Relaxed structures from a DFT study of these cases:
- HfCl4 adsorbed on a full inhibitor layer of N,N-dimethylaniline (bound by PhNMe2 → C8H10N* + ½ H2; 1.9 per nm²) on bare Ru(0001)
- the reaction HfCl4 → HfCl3* + Cl* at a full inhibitor layer of N,N-dimethylaniline (bound by PhNMe2 → C8H10N* + ½ H2; 1.9 per nm²) on bare Ru(0001)
- HfCl4 adsorbed on a full inhibitor layer of N,N-dimethylaniline (bound by PhNMe2 → C8H10N* + ½ H2; 1.9 per nm²), less one molecule per cell, on bare Ru(0001)
- the reaction HfCl4 → HfCl3* + Cl* at a full inhibitor layer of N,N-dimethylaniline (bound by PhNMe2 → C8H10N* + ½ H2; 1.9 per nm²), less one molecule per cell, on bare Ru(0001)

They can include metastable forms and reference structures, such as a clean host or a free molecule. Learned potentials proposed many of the starting structures, and made any amorphous part.

A slab (C16Cl4H20HfN2Ru100), relaxed in r2SCAN+rVV10 with the first 50 atoms held:
143
Lattice="13.485 0 0 -6.7425 11.6784 0 0 0 22.5" pbc="T T F"
Ru 0 1.557 6
Ru 2.697 1.557 6
Ru 5.394 1.557 6
Ru 8.091 1.557 6
Ru 10.788 1.557 6
Ru -1.349 3.893 6
Ru 1.348 3.893 6
Ru 4.045 3.893 6
Ru 6.742 3.893 6
Ru 9.439 3.893 6
Ru -2.697 6.229 6
Ru 0 6.229 6
Ru 2.697 6.229 6
Ru 5.394 6.229 6
Ru 8.091 6.229 6
Ru -4.046 8.564 6
Ru -1.349 8.564 6
Ru 1.348 8.564 6
Ru 4.045 8.564 6
Ru 6.742 8.564 6
Ru -5.394 10.9 6
Ru -2.697 10.9 6
Ru 0 10.9 6
Ru 2.697 10.9 6
Ru 5.394 10.9 6
Ru 1.348 0.779 8.126
Ru 4.045 0.779 8.126
Ru 6.742 0.779 8.126
Ru 9.439 0.779 8.126
Ru 12.136 0.779 8.126
Ru 0 3.114 8.126
Ru 2.697 3.114 8.126
Ru 5.394 3.114 8.126
Ru 8.091 3.114 8.126
Ru 10.788 3.114 8.126
Ru -1.349 5.45 8.126
Ru 1.348 5.45 8.126
Ru 4.045 5.45 8.126
Ru 6.742 5.45 8.126
Ru 9.439 5.45 8.126
Ru -2.697 7.786 8.126
Ru 0 7.786 8.126
Ru 2.697 7.786 8.126
Ru 5.394 7.786 8.126
Ru 8.091 7.786 8.126
Ru -4.046 10.121 8.126
Ru -1.349 10.121 8.126
Ru 1.348 10.121 8.126
Ru 4.045 10.121 8.126
Ru 6.742 10.121 8.126
Ru 8.091 1.55 10.24
Ru 0.001 1.56 10.235
Ru 2.708 1.571 10.242
Ru 1.338 3.894 10.243
Ru 9.432 3.883 10.234
Ru -2.681 6.236 10.202
Ru 0.01 6.224 10.244
Ru 5.401 6.237 10.227
Ru -1.345 8.566 10.248
Ru 1.341 8.572 10.237
Ru 4.051 8.563 10.238
Ru -0.003 10.9 10.246
Ru 5.393 1.567 10.26
Ru 10.786 1.557 10.251
Ru -1.351 3.893 10.255
Ru 4.054 3.883 10.252
Ru 6.765 3.898 10.278
Ru 2.692 6.223 10.255
Ru 8.077 6.226 10.26
Ru 6.746 8.547 10.271
Ru -4.047 8.553 10.259
Ru -5.385 10.896 10.258
Ru -2.702 10.895 10.264
Ru 2.693 10.9 10.26
Ru 5.399 10.905 10.255
Ru 4.08 0.737 12.349
Ru 1.325 0.771 12.305
Ru 6.739 0.801 12.27
Ru 9.456 0.796 12.282
Ru 12.102 0.797 12.287
Ru 5.419 3.101 12.282
Ru 10.799 3.125 12.285
Ru 1.334 5.438 12.28
Ru 6.694 5.447 12.345
Ru 9.492 5.436 12.272
Ru -1.391 5.453 12.278
Ru 4.056 5.476 12.259
Ru -2.689 7.757 12.276
Ru 2.701 7.76 12.291
Ru 5.377 7.839 12.349
Ru -4.021 10.146 12.338
Ru -1.328 10.124 12.278
Ru 4.076 10.144 12.314
Ru 6.761 10.116 12.275
Ru -0.051 3.121 12.41
Ru 8.112 3.076 12.372
Ru 2.748 3.184 12.394
Ru -0.003 7.743 12.398
Ru 8.116 7.792 12.375
Ru 1.32 10.167 12.385
C 5.171 8.599 14.347
C 1.087 1.015 14.447
C 2.476 1.356 14.376
C 2.448 7.737 14.44
C 2.743 9.139 14.405
N 4.092 9.616 14.446
C -3.662 10.642 14.39
N 3.518 0.379 14.485
C 0.103 2.095 14.473
C 2.897 2.738 14.485
C 0.498 3.462 14.504
C 1.92 3.773 14.452
C 1.047 7.319 14.465
C -0.012 8.261 14.527
C 0.322 9.665 14.452
C 1.679 10.115 14.499
Hf 8.677 5.258 14.631
H 6.083 9.106 14.674
H -0.886 1.847 14.848
H 2.243 4.744 14.814
Cl 6.125 5.197 14.752
H 0.837 6.322 14.835
H -2.841 10.032 14.772
H -0.434 10.379 14.758
H 0.804 0.065 14.881
Cl 8.38 2.77 14.857
H 3.877 2.965 14.882
H -0.18 4.186 14.943
H 3.182 7.062 14.866
Cl 8.387 7.717 14.901
H 1.883 11.103 14.888
H 5.017 7.762 15.037
H -0.965 7.968 14.954
H -4.528 10.445 15.029
H 5.128 1.485 15.344
H 5.395 10.984 15.308
H 3.728 11.534 15.288
C 4.364 10.665 15.445
C 4.47 0.653 15.588
H -1.661 11.446 15.731
Cl -2.893 5.234 16.063
H 3.926 0.853 16.516
H 4.231 10.269 16.457

A slab (C16H20N2Ru100), relaxed in r2SCAN+rVV10 with the first 50 atoms held:
138
Lattice="13.485 0 0 -6.7425 11.6784 0 0 0 25" pbc="T T F"
Ru 0 1.557 6
Ru 2.697 1.557 6
Ru 5.394 1.557 6
Ru 8.091 1.557 6
Ru 10.788 1.557 6
Ru -1.349 3.893 6
Ru 1.348 3.893 6
Ru 4.045 3.893 6
Ru 6.742 3.893 6
Ru 9.439 3.893 6
Ru -2.697 6.229 6
Ru 0 6.229 6
Ru 2.697 6.229 6
Ru 5.394 6.229 6
Ru 8.091 6.229 6
Ru -4.046 8.564 6
Ru -1.349 8.564 6
Ru 1.348 8.564 6
Ru 4.045 8.564 6
Ru 6.742 8.564 6
Ru -5.394 10.9 6
Ru -2.697 10.9 6
Ru 0 10.9 6
Ru 2.697 10.9 6
Ru 5.394 10.9 6
Ru 1.348 0.779 8.126
Ru 4.045 0.779 8.126
Ru 6.742 0.779 8.126
Ru 9.439 0.779 8.126
Ru 12.136 0.779 8.126
Ru 0 3.114 8.126
Ru 2.697 3.114 8.126
Ru 5.394 3.114 8.126
Ru 8.091 3.114 8.126
Ru 10.788 3.114 8.126
Ru -1.349 5.45 8.126
Ru 1.348 5.45 8.126
Ru 4.045 5.45 8.126
Ru 6.742 5.45 8.126
Ru 9.439 5.45 8.126
Ru -2.697 7.786 8.126
Ru 0 7.786 8.126
Ru 2.697 7.786 8.126
Ru 5.394 7.786 8.126
Ru 8.091 7.786 8.126
Ru -4.046 10.121 8.126
Ru -1.349 10.121 8.126
Ru 1.348 10.121 8.126
Ru 4.045 10.121 8.126
Ru 6.742 10.121 8.126
Ru -0.002 1.558 10.236
Ru 2.711 1.57 10.244
Ru 8.092 1.555 10.248
Ru 1.338 3.896 10.246
Ru 9.438 3.893 10.249
Ru -2.689 6.227 10.25
Ru 0.001 6.223 10.242
Ru 2.697 6.226 10.243
Ru 5.403 6.227 10.229
Ru 8.084 6.225 10.246
Ru -4.045 8.554 10.243
Ru -1.349 8.563 10.242
Ru 1.342 8.572 10.241
Ru 4.051 8.561 10.238
Ru -0.002 10.903 10.242
Ru 5.396 1.562 10.258
Ru 10.782 1.558 10.254
Ru -1.351 3.896 10.255
Ru 4.05 3.887 10.259
Ru 6.75 3.899 10.261
Ru 6.742 8.549 10.255
Ru -5.383 10.896 10.259
Ru -2.702 10.893 10.263
Ru 2.694 10.899 10.257
Ru 5.394 10.905 10.254
Ru 4.083 0.732 12.347
Ru 1.326 0.766 12.305
Ru 6.759 0.831 12.29
Ru 9.441 0.825 12.298
Ru 12.094 0.803 12.291
Ru 5.444 3.142 12.299
Ru 8.097 3.114 12.308
Ru 10.76 3.127 12.294
Ru 1.34 5.44 12.278
Ru -1.403 5.457 12.29
Ru 4.101 5.457 12.276
Ru 6.746 5.456 12.305
Ru 9.441 5.454 12.303
Ru -2.711 7.759 12.286
Ru 2.713 7.752 12.296
Ru 8.117 7.771 12.295
Ru -1.327 10.126 12.275
Ru 4.091 10.135 12.322
Ru 6.775 10.096 12.275
Ru -0.049 3.121 12.401
Ru 2.745 3.187 12.391
Ru -0.001 7.748 12.396
Ru 5.413 7.811 12.371
Ru -4.036 10.125 12.359
Ru 1.325 10.169 12.39
C 1.086 0.982 14.447
C 2.47 1.331 14.379
C 2.469 7.721 14.443
C 5.201 8.539 14.375
C 2.782 9.118 14.408
C -3.644 10.619 14.397
N 3.521 0.363 14.488
C 0.094 2.054 14.459
C 2.88 2.718 14.479
C 0.479 3.425 14.502
C 1.897 3.747 14.456
C 1.066 7.316 14.46
C 0.016 8.271 14.525
N 4.136 9.58 14.454
C 0.365 9.672 14.46
C 1.727 10.105 14.499
H 6.119 9.03 14.713
H -0.899 1.794 14.815
H 2.214 4.72 14.817
H 0.848 6.317 14.82
H -2.802 10.026 14.761
H -0.381 10.393 14.774
H 0.804 0.023 14.863
H 3.862 2.952 14.861
H -0.203 4.147 14.937
H 3.193 7.032 14.859
H -0.941 7.99 14.949
H 1.944 11.095 14.873
H 5.009 7.714 15.071
H -4.492 10.409 15.059
H 5.446 10.943 15.314
H 3.777 11.488 15.315
H 5.081 1.509 15.378
C 4.417 10.62 15.459
C 4.463 0.64 15.595
H -1.624 11.46 15.7
H 3.915 0.781 16.533
H 4.295 10.214 16.47

A slab (C16Cl4H20HfN2Ru100), relaxed in r2SCAN+rVV10 with the first 50 atoms held:
143
Lattice="13.485 0 0 -6.7425 11.6784 0 0 0 22.5" pbc="T T F"
Ru 0 1.557 6
Ru 2.697 1.557 6
Ru 5.394 1.557 6
Ru 8.091 1.557 6
Ru 10.788 1.557 6
Ru -1.349 3.893 6
Ru 1.348 3.893 6
Ru 4.045 3.893 6
Ru 6.742 3.893 6
Ru 9.439 3.893 6
Ru -2.697 6.229 6
Ru 0 6.229 6
Ru 2.697 6.229 6
Ru 5.394 6.229 6
Ru 8.091 6.229 6
Ru -4.046 8.564 6
Ru -1.349 8.564 6
Ru 1.348 8.564 6
Ru 4.045 8.564 6
Ru 6.742 8.564 6
Ru -5.394 10.9 6
Ru -2.697 10.9 6
Ru 0 10.9 6
Ru 2.697 10.9 6
Ru 5.394 10.9 6
Ru 1.348 0.779 8.126
Ru 4.045 0.779 8.126
Ru 6.742 0.779 8.126
Ru 9.439 0.779 8.126
Ru 12.136 0.779 8.126
Ru 0 3.114 8.126
Ru 2.697 3.114 8.126
Ru 5.394 3.114 8.126
Ru 8.091 3.114 8.126
Ru 10.788 3.114 8.126
Ru -1.349 5.45 8.126
Ru 1.348 5.45 8.126
Ru 4.045 5.45 8.126
Ru 6.742 5.45 8.126
Ru 9.439 5.45 8.126
Ru -2.697 7.786 8.126
Ru 0 7.786 8.126
Ru 2.697 7.786 8.126
Ru 5.394 7.786 8.126
Ru 8.091 7.786 8.126
Ru -4.046 10.121 8.126
Ru -1.349 10.121 8.126
Ru 1.348 10.121 8.126
Ru 4.045 10.121 8.126
Ru 6.742 10.121 8.126
Ru 0 1.557 10.232
Ru 2.709 1.568 10.244
Ru 8.09 1.551 10.249
Ru -1.354 3.893 10.247
Ru 1.338 3.895 10.245
Ru 9.434 3.874 10.232
Ru -2.674 6.239 10.2
Ru 0.013 6.222 10.248
Ru 5.404 6.242 10.222
Ru 8.083 6.23 10.248
Ru -1.345 8.567 10.247
Ru 1.341 8.573 10.237
Ru 4.048 8.561 10.238
Ru 5.395 1.566 10.27
Ru 10.786 1.557 10.254
Ru 4.045 3.881 10.254
Ru 6.765 3.899 10.273
Ru 2.689 6.227 10.253
Ru 6.746 8.547 10.272
Ru -4.046 8.551 10.258
Ru -5.385 10.896 10.26
Ru -2.703 10.894 10.264
Ru -0.002 10.906 10.25
Ru 2.692 10.903 10.257
Ru 5.399 10.903 10.254
Ru 1.324 0.763 12.305
Ru 6.749 0.801 12.281
Ru 9.452 0.805 12.288
Ru 12.097 0.801 12.288
Ru 5.418 3.124 12.296
Ru 10.791 3.113 12.286
Ru 1.342 5.436 12.283
Ru 9.506 5.443 12.259
Ru -1.384 5.454 12.279
Ru 4.077 5.466 12.271
Ru 6.724 5.46 12.324
Ru -2.689 7.761 12.275
Ru 2.704 7.761 12.294
Ru 5.385 7.851 12.348
Ru -4.024 10.131 12.341
Ru -1.332 10.125 12.278
Ru 6.768 10.105 12.278
Ru 4.072 10.151 12.309
Ru 4.078 0.725 12.352
Ru -0.056 3.117 12.4
Ru 8.116 3.085 12.386
Ru 2.723 3.163 12.378
Ru -0.006 7.746 12.384
Ru 8.108 7.784 12.372
Ru 1.324 10.168 12.386
Cl 5.409 4.885 14.312
C 5.18 8.641 14.335
C 1.044 0.955 14.448
C 2.428 1.3 14.378
C 2.475 7.731 14.437
C 2.741 9.139 14.397
C 0.311 9.616 14.449
N 4.082 9.638 14.438
C -3.677 10.598 14.394
N 3.486 0.339 14.488
C 0.058 2.034 14.457
C 2.839 2.685 14.472
C 0.447 3.405 14.504
C 1.865 3.717 14.457
C 1.085 7.286 14.453
C 0.006 8.207 14.52
C 1.659 10.095 14.501
Hf 8.898 5.31 14.613
H 6.081 9.177 14.65
H -0.938 1.783 14.814
H 2.195 4.687 14.816
H 0.89 6.281 14.809
H -2.85 9.997 14.779
H -0.463 10.311 14.755
H 0.755 -0.001 14.865
H 3.82 2.913 14.855
H -0.234 4.124 14.945
H 3.221 7.067 14.856
H -0.941 7.891 14.945
H 1.84 11.083 14.899
Cl 8.157 3.013 14.988
Cl 8.163 7.581 15.047
H 5.054 7.809 15.041
H -4.543 10.391 15.032
H 5.357 11.032 15.302
H 3.677 11.541 15.292
H 5.014 1.511 15.407
C 4.335 10.687 15.442
C 4.426 0.615 15.598
H -1.631 11.455 15.673
Cl -2.597 5.312 15.922
H 3.88 0.708 16.543
H 4.216 10.282 16.452

A slab (C16Cl4H20HfN2Ru100), relaxed in r2SCAN+rVV10 with the first 50 atoms held:
143
Lattice="13.485 0 0 -6.7425 11.6784 0 0 0 22.5" pbc="T T F"
Ru 0 1.557 6
Ru 2.697 1.557 6
Ru 5.394 1.557 6
Ru 8.091 1.557 6
Ru 10.788 1.557 6
Ru -1.349 3.893 6
Ru 1.348 3.893 6
Ru 4.045 3.893 6
Ru 6.742 3.893 6
Ru 9.439 3.893 6
Ru -2.697 6.229 6
Ru 0 6.229 6
Ru 2.697 6.229 6
Ru 5.394 6.229 6
Ru 8.091 6.229 6
Ru -4.046 8.564 6
Ru -1.349 8.564 6
Ru 1.348 8.564 6
Ru 4.045 8.564 6
Ru 6.742 8.564 6
Ru -5.394 10.9 6
Ru -2.697 10.9 6
Ru 0 10.9 6
Ru 2.697 10.9 6
Ru 5.394 10.9 6
Ru 1.348 0.779 8.126
Ru 4.045 0.779 8.126
Ru 6.742 0.779 8.126
Ru 9.439 0.779 8.126
Ru 12.136 0.779 8.126
Ru 0 3.114 8.126
Ru 2.697 3.114 8.126
Ru 5.394 3.114 8.126
Ru 8.091 3.114 8.126
Ru 10.788 3.114 8.126
Ru -1.349 5.45 8.126
Ru 1.348 5.45 8.126
Ru 4.045 5.45 8.126
Ru 6.742 5.45 8.126
Ru 9.439 5.45 8.126
Ru -2.697 7.786 8.126
Ru 0 7.786 8.126
Ru 2.697 7.786 8.126
Ru 5.394 7.786 8.126
Ru 8.091 7.786 8.126
Ru -4.046 10.121 8.126
Ru -1.349 10.121 8.126
Ru 1.348 10.121 8.126
Ru 4.045 10.121 8.126
Ru 6.742 10.121 8.126
Ru 0 1.557 10.232
Ru 2.709 1.567 10.243
Ru 8.09 1.551 10.249
Ru -1.354 3.893 10.249
Ru 1.337 3.894 10.243
Ru 9.433 3.874 10.231
Ru -2.676 6.238 10.2
Ru 0.013 6.222 10.247
Ru 5.404 6.242 10.223
Ru 8.085 6.227 10.248
Ru -1.344 8.566 10.247
Ru 1.342 8.573 10.237
Ru 4.047 8.56 10.239
Ru 5.396 1.566 10.27
Ru 10.785 1.557 10.253
Ru 4.045 3.881 10.254
Ru 6.765 3.899 10.273
Ru 2.689 6.227 10.252
Ru 6.745 8.547 10.272
Ru -4.045 8.551 10.262
Ru -5.385 10.895 10.258
Ru -2.702 10.893 10.264
Ru -0.003 10.906 10.25
Ru 2.692 10.902 10.255
Ru 5.399 10.903 10.254
Ru 1.322 0.765 12.306
Ru 6.748 0.801 12.281
Ru 9.455 0.804 12.287
Ru 12.097 0.798 12.287
Ru 5.418 3.126 12.295
Ru 10.792 3.113 12.287
Ru 1.342 5.435 12.281
Ru 9.509 5.439 12.261
Ru -1.382 5.454 12.278
Ru 4.076 5.47 12.272
Ru 6.723 5.458 12.325
Ru -2.687 7.76 12.277
Ru 2.7 7.76 12.294
Ru 5.383 7.851 12.348
Ru -4.025 10.134 12.34
Ru -1.33 10.123 12.28
Ru 4.07 10.149 12.309
Ru 6.767 10.108 12.277
Ru 4.076 0.725 12.353
Ru -0.058 3.117 12.401
Ru 8.115 3.083 12.388
Ru 2.726 3.161 12.375
Ru -0.004 7.743 12.386
Ru 8.107 7.782 12.374
Ru 1.322 10.169 12.383
Cl 5.418 4.897 14.319
C 5.169 8.627 14.338
C 1.039 0.973 14.45
C 2.425 1.313 14.377
C 2.455 7.736 14.44
C 2.733 9.142 14.402
C 0.308 9.641 14.446
N 4.077 9.631 14.441
C -3.688 10.606 14.394
N 3.479 0.347 14.489
C 0.059 2.056 14.469
C 2.842 2.696 14.469
C 0.452 3.424 14.504
C 1.87 3.732 14.45
C 1.061 7.305 14.469
C -0.009 8.235 14.523
C 1.66 10.107 14.498
Hf 8.858 5.298 14.605
H 6.071 9.155 14.661
H -0.459 10.346 14.75
H -0.936 1.81 14.828
H 2.203 4.703 14.803
H 0.859 6.304 14.831
H -2.864 10.003 14.782
H 0.747 0.016 14.862
H 3.824 2.92 14.851
H -0.229 4.151 14.932
H 3.197 7.065 14.855
H -0.962 7.929 14.94
H 1.852 11.096 14.89
Cl 8.141 2.986 14.972
Cl 8.167 7.592 15.017
H 5.032 7.791 15.036
H -4.556 10.403 15.03
H 5.365 11.014 15.303
H 3.691 11.54 15.287
H 5.018 1.506 15.405
C 4.339 10.68 15.442
C 4.417 0.62 15.601
H -1.653 11.452 15.691
Cl -2.656 5.279 15.944
H 3.866 0.732 16.541
H 4.213 10.279 16.453
